Relaxed crystal structures

Pt2SnBi (P-6m2), relaxed in r2SCAN+rVV10:
{"group": "P-6m2", "cell": {"a": 4.231, "c": 5.502}, "sites": [["Pt", "2g", 0, 0, 0.2449], ["Sn", "1c", "1/3", "2/3", 0], ["Bi", "1f", "2/3", "1/3", 0.5]]}

NiPtBi2 (P-3m1), relaxed in r2SCAN+rVV10:
{"group": "P-3m1", "cell": {"a": 4.258, "c": 5.307}, "sites": [["Pt", "1a", 0, 0, 0], ["Ni", "1b", 0, 0, 0.5], ["Bi", "2d", "1/3", "2/3", 0.2642]]}

Pt2BiSb (Pmmn), relaxed in r2SCAN+rVV10:
{"group": "Pmmn", "origin": 2, "cell": {"a": 4.234, "b": 5.515, "c": 7.432}, "sites": [["Pt", "4e", 0.25, 0.5004, 0.2295], ["Sb", "2a", 0.25, 0.25, 0.9145], ["Bi", "2b", 0.25, 0.75, 0.5808]]}

Pt2SnBi (Pmmn), relaxed in r2SCAN+rVV10:
{"group": "Pmmn", "origin": 2, "cell": {"a": 4.184, "b": 5.508, "c": 7.42}, "sites": [["Pt", "4e", 0.25, 0.5026, 0.2329], ["Sn", "2a", 0.25, 0.25, 0.9203], ["Bi", "2b", 0.25, 0.75, 0.5827]]}

Pt2BiSb (P-6m2), relaxed in rev-vdW-DF2:
{"group": "P-6m2", "cell": {"a": 4.303, "c": 5.552}, "sites": [["Pt", "2g", 0, 0, 0.245], ["Sb", "1c", "1/3", "2/3", 0], ["Bi", "1f", "2/3", "1/3", 0.5]]}

Pt2BiSb (Pbcm), relaxed in r2SCAN+rVV10:
{"group": "Pbcm", "cell": {"a": 8.566, "b": 7.338, "c": 5.517}, "sites": [["Pt", "4c", 0.1087, 0.25, 0], ["Pt", "4c", 0.6455, 0.25, 0], ["Bi", "4d", 0.3778, 0.0902, 0.25], ["Sb", "4d", 0.1242, 0.5764, 0.25]]}

Pt2BiSb (Pmma), relaxed in r2SCAN+rVV10:
{"group": "Pmma", "cell": {"a": 5.514, "b": 4.236, "c": 14.845}, "sites": [["Pt", "2a", 0, 0, 0], ["Pt", "4j", -0.0013, 0.5, 0.2353], ["Pt", "2c", 0, 0, 0.5], ["Sb", "2f", 0.25, 0.5, 0.0781], ["Sb", "2e", 0.25, 0, 0.8377], ["Bi", "2e", 0.25, 0, 0.3293], ["Bi", "2f", 0.25, 0.5, 0.5894]]}
